Relaxed surfaces of LaY3O6 (Ia-3)

Miller indices refer to the conventional cell with roughly a = 10.8 Å. A slab's termination, or an adsorbate's site, needn't be the most stable one. Unless it was free, the lattice is the bulk crystal's, which may come from another functional.

A (111) slab with OH added as an adsorbate (HLa12O73Y36, net moment 0.9 μB), relaxed in RPBE with the first 62 atoms held:
122
Lattice="15.4591 0 0 7.7296 13.388 0 0 0 24.1369" pbc="T T F"
O 5.801 3.296 6.696
O 9.704 3.376 6.696
O 7.684 6.717 6.696
O 7.979 0.042 7.024
O 3.776 6.457 7.024
O 11.433 6.889 7.024
O 11.347 0.051 7.155
O 2.1 3.536 7.155
O 15.616 6.874 7.205
O 9.742 9.801 7.155
O 13.604 9.816 7.205
O 17.158 10.087 7.205
La 7.73 4.463 7.319
Y 6.153 1.293 7.635
La 15.55 4.523 7.626
Y 11.263 4.682 7.635
Y 5.773 7.413 7.635
Y 13.489 7.57 7.591
Y 17.618 7.897 7.591
La 11.601 11.048 7.626
La 19.226 11.205 7.626
Y 15.27 11.309 7.591
Y 9.689 1.39 7.728
Y 4.089 4.302 7.728
Y 9.411 7.696 7.728
Y 13.26 0.927 7.989
Y 1.903 1.441 7.989
O 15.159 2.09 7.999
Y 8.026 11.02 7.989
O 21.528 12.083 7.999
O 9.69 12.603 7.999
O 13.362 5.286 8.434
O 19.66 8.929 8.434
O 13.356 12.561 8.434
O 4.077 1.883 8.477
O 11.79 2.589 8.477
O 7.322 8.916 8.477
O 7.626 2.343 8.826
O 9.617 5.433 8.826
O 5.945 5.612 8.826
O 17.326 7.739 9.78
O 13.498 7.902 9.78
O 15.554 11.135 9.78
O 15.813 4.48 9.997
O 11.432 10.841 9.997
O 19.132 11.455 9.997
O 9.755 0.841 10.083
O 3.58 4.519 10.083
O 9.853 8.028 10.083
O 13.53 0.819 10.187
O 1.674 1.261 10.187
O 7.985 11.308 10.187
Y 13.757 5.654 10.627
Y 19.143 9.087 10.627
Y 13.477 12.035 10.627
Y 15.176 2.372 10.664
Y 21.276 11.957 10.664
Y 9.925 12.447 10.664
La 3.865 2.231 10.818
La 11.594 2.231 10.818
La 7.73 8.925 10.818
La 15.459 8.925 10.818
Y 7.996 2.096 10.98
Y 5.522 5.419 11.008
Y 17.454 5.823 10.985
Y 9.639 5.892 10.972
Y 11.777 8.764 11.007
Y 17.161 12.196 11.011
O 7.493 6.564 11.429
O 6.042 3.168 11.47
O 9.654 3.639 11.457
O 13.434 3.612 11.548
O 11.877 13.319 11.545
O 11.787 6.392 11.64
O 19.475 6.994 11.638
O 21.069 9.827 11.557
O 15.108 13.368 11.644
O 15.329 6.745 11.848
O 17.417 9.961 11.85
O 13.584 10.112 11.858
O 9.513 12.233 12.807
O 21.294 12.429 12.803
O 15.569 2.178 12.868
O 3.653 2.522 13.14
O 17.477 5.287 13.114
O 11.409 1.878 13.166
O 8.111 8.946 13.176
O 11.241 8.918 13.198
O 17.566 12.573 13.204
O 5.803 5.257 13.492
O 9.389 5.769 13.642
Y 7.414 6.824 13.637
O 8.019 2.386 13.673
Y 5.789 3.032 13.687
Y 9.922 3.539 13.655
Y 3.65 0.142 13.893
Y 13.515 3.059 13.882
Y 6.021 10.121 13.911
La 11.689 6.644 14.008
Y 15.651 6.586 14.023
Y 13.305 9.957 14.046
Y 17.435 10.256 14.04
Y 9.682 10.436 14.004
Y 19.656 13.164 14.004
La 15.379 13.334 14.014
Y 17.238 3.265 14.203
La 3.827 6.624 14.153
La 15.473 0.031 14.278
O 13.752 7.777 14.438
O 17.314 8.029 14.409
O 15.309 10.971 14.423
O 5.633 0.908 14.472
O 11.853 4.411 14.475
O 5.698 8.009 14.499
O 15.19 4.452 14.605
O 19.484 10.962 14.616
O 11.677 11.378 14.615
O 1.958 1.129 14.945
O 13.492 1.089 14.936
O 7.76 11.14 14.922
O 3.243 4.543 15.563
H 3.401 4.364 16.502

A (111) slab with OH added as an adsorbate (HLa12O73Y36, net moment 1 μB), relaxed in RPBE with the first 62 atoms held:
122
Lattice="15.4591 0 0 7.7296 13.388 0 0 0 24.1369" pbc="T T F"
O 5.801 3.296 6.696
O 9.704 3.376 6.696
O 7.684 6.717 6.696
O 7.979 0.042 7.024
O 3.776 6.457 7.024
O 11.433 6.889 7.024
O 11.347 0.051 7.155
O 2.1 3.536 7.155
O 15.616 6.874 7.205
O 9.742 9.801 7.155
O 13.604 9.816 7.205
O 17.158 10.087 7.205
La 7.73 4.463 7.319
Y 6.153 1.293 7.635
La 15.55 4.523 7.626
Y 11.263 4.682 7.635
Y 5.773 7.413 7.635
Y 13.489 7.57 7.591
Y 17.618 7.897 7.591
La 11.601 11.048 7.626
La 19.226 11.205 7.626
Y 15.27 11.309 7.591
Y 9.689 1.39 7.728
Y 4.089 4.302 7.728
Y 9.411 7.696 7.728
Y 13.26 0.927 7.989
Y 1.903 1.441 7.989
O 15.159 2.09 7.999
Y 8.026 11.02 7.989
O 21.528 12.083 7.999
O 9.69 12.603 7.999
O 13.362 5.286 8.434
O 19.66 8.929 8.434
O 13.356 12.561 8.434
O 4.077 1.883 8.477
O 11.79 2.589 8.477
O 7.322 8.916 8.477
O 7.626 2.343 8.826
O 9.617 5.433 8.826
O 5.945 5.612 8.826
O 17.326 7.739 9.78
O 13.498 7.902 9.78
O 15.554 11.135 9.78
O 15.813 4.48 9.997
O 11.432 10.841 9.997
O 19.132 11.455 9.997
O 9.755 0.841 10.083
O 3.58 4.519 10.083
O 9.853 8.028 10.083
O 13.53 0.819 10.187
O 1.674 1.261 10.187
O 7.985 11.308 10.187
Y 13.757 5.654 10.627
Y 19.143 9.087 10.627
Y 13.477 12.035 10.627
Y 15.176 2.372 10.664
Y 21.276 11.957 10.664
Y 9.925 12.447 10.664
La 3.865 2.231 10.818
La 11.594 2.231 10.818
La 7.73 8.925 10.818
La 15.459 8.925 10.818
Y 8.014 2.083 11.004
Y 5.527 5.406 11.004
Y 17.441 5.822 10.999
Y 9.649 5.899 11.004
Y 11.781 8.761 10.999
Y 17.156 12.193 10.999
O 6.054 3.191 11.449
O 9.669 3.648 11.449
O 7.466 6.55 11.45
O 13.432 3.617 11.562
O 11.849 6.429 11.616
O 19.427 7.047 11.616
O 21.07 9.824 11.561
O 11.875 13.335 11.561
O 15.102 13.301 11.616
O 15.367 6.717 11.853
O 17.417 9.95 11.853
O 13.593 10.109 11.853
O 15.566 2.111 12.809
O 9.505 12.24 12.809
O 21.308 12.425 12.809
O 11.392 1.884 13.189
O 3.665 2.581 13.189
O 17.547 5.289 13.207
O 8.132 8.925 13.188
O 11.267 8.936 13.207
O 17.566 12.552 13.207
O 8.052 2.204 13.357
O 5.613 5.313 13.357
O 9.527 5.873 13.355
Y 5.972 3.098 13.695
Y 9.79 3.624 13.695
Y 7.428 6.668 13.695
Y 3.67 0.197 13.905
Y 13.451 3.079 13.905
Y 6.067 10.111 13.905
Y 17.031 3.179 13.996
La 11.714 6.644 13.965
Y 15.642 6.55 14.04
La 19.308 6.822 13.964
Y 13.312 9.954 14.04
Y 17.425 10.271 14.04
Y 9.696 10.437 13.996
Y 19.651 13.162 13.996
La 15.358 13.309 13.964
La 0.001 0 14.288
O 13.775 7.778 14.426
O 17.295 8.04 14.425
O 15.309 10.958 14.425
O 5.652 0.994 14.492
O 11.772 4.397 14.495
O 5.765 7.997 14.493
O 15.178 4.425 14.597
O 19.498 10.933 14.597
O 11.702 11.418 14.597
O 13.479 1.086 14.934
O 1.932 1.172 14.933
O 7.78 11.129 14.934
O 7.734 4.464 15.036
H 7.736 4.464 16.005

A (111) slab with OH added as an adsorbate (HLa12O73Y36, net moment 1 μB), relaxed in RPBE with the first 62 atoms held:
122
Lattice="15.4591 0 0 7.7296 13.388 0 0 0 24.1369" pbc="T T F"
O 5.801 3.296 6.696
O 9.704 3.376 6.696
O 7.684 6.717 6.696
O 7.979 0.042 7.024
O 3.776 6.457 7.024
O 11.433 6.889 7.024
O 11.347 0.051 7.155
O 2.1 3.536 7.155
O 15.616 6.874 7.205
O 9.742 9.801 7.155
O 13.604 9.816 7.205
O 17.158 10.087 7.205
La 7.73 4.463 7.319
Y 6.153 1.293 7.635
La 15.55 4.523 7.626
Y 11.263 4.682 7.635
Y 5.773 7.413 7.635
Y 13.489 7.57 7.591
Y 17.618 7.897 7.591
La 11.601 11.048 7.626
La 19.226 11.205 7.626
Y 15.27 11.309 7.591
Y 9.689 1.39 7.728
Y 4.089 4.302 7.728
Y 9.411 7.696 7.728
Y 13.26 0.927 7.989
Y 1.903 1.441 7.989
O 15.159 2.09 7.999
Y 8.026 11.02 7.989
O 21.528 12.083 7.999
O 9.69 12.603 7.999
O 13.362 5.286 8.434
O 19.66 8.929 8.434
O 13.356 12.561 8.434
O 4.077 1.883 8.477
O 11.79 2.589 8.477
O 7.322 8.916 8.477
O 7.626 2.343 8.826
O 9.617 5.433 8.826
O 5.945 5.612 8.826
O 17.326 7.739 9.78
O 13.498 7.902 9.78
O 15.554 11.135 9.78
O 15.813 4.48 9.997
O 11.432 10.841 9.997
O 19.132 11.455 9.997
O 9.755 0.841 10.083
O 3.58 4.519 10.083
O 9.853 8.028 10.083
O 13.53 0.819 10.187
O 1.674 1.261 10.187
O 7.985 11.308 10.187
Y 13.757 5.654 10.627
Y 19.143 9.087 10.627
Y 13.477 12.035 10.627
Y 15.176 2.372 10.664
Y 21.276 11.957 10.664
Y 9.925 12.447 10.664
La 3.865 2.231 10.818
La 11.594 2.231 10.818
La 7.73 8.925 10.818
La 15.459 8.925 10.818
Y 8.013 2.075 10.99
Y 5.532 5.407 10.953
Y 17.438 5.815 11
Y 9.651 5.895 10.974
Y 11.788 8.785 10.993
Y 17.159 12.191 11.02
O 4.113 0.003 11.461
O 6.056 3.217 11.463
O 9.659 3.641 11.459
O 7.467 6.548 11.457
O 13.437 3.615 11.557
O 19.492 7.002 11.643
O 21.072 9.821 11.555
O 15.084 13.36 11.62
O 11.78 6.391 11.653
O 15.384 6.697 11.843
O 17.437 9.936 11.85
O 13.631 10.09 11.854
O 15.57 2.097 12.806
O 21.287 12.422 12.806
O 9.702 12.169 12.933
O 11.269 8.999 13.111
O 11.399 1.88 13.167
O 3.676 2.534 13.178
O 17.569 5.244 13.188
O 8.131 8.901 13.185
O 17.515 12.533 13.22
O 8.006 2.332 13.605
O 9.371 5.762 13.65
Y 5.882 3.052 13.661
Y 9.914 3.524 13.654
O 5.784 5.227 13.683
Y 7.419 6.81 13.657
Y 3.625 0.334 13.799
Y 13.471 3.073 13.905
Y 6.002 10.152 13.909
Y 16.997 3.178 14.018
Y 15.651 6.522 14.028
La 11.659 6.692 14.029
La 19.311 6.768 14.017
La 15.202 13.132 13.998
Y 19.629 13.171 14.004
Y 13.327 9.93 14.101
Y 17.47 10.238 14.051
Y 9.601 10.274 14.081
O 12.948 12.175 14.053
La 7.721 13.373 14.323
O 13.779 7.719 14.36
O 17.339 7.979 14.43
O 11.832 4.438 14.462
O 5.695 8.039 14.471
O 15.41 10.81 14.519
O 15.201 4.404 14.616
O 19.503 10.976 14.639
O 5.577 1.06 14.741
O 13.481 1.078 14.935
O 7.721 11.118 14.932
O 1.895 1.179 14.955
O 11.332 9.95 15.602
H 11.38 10.344 16.487
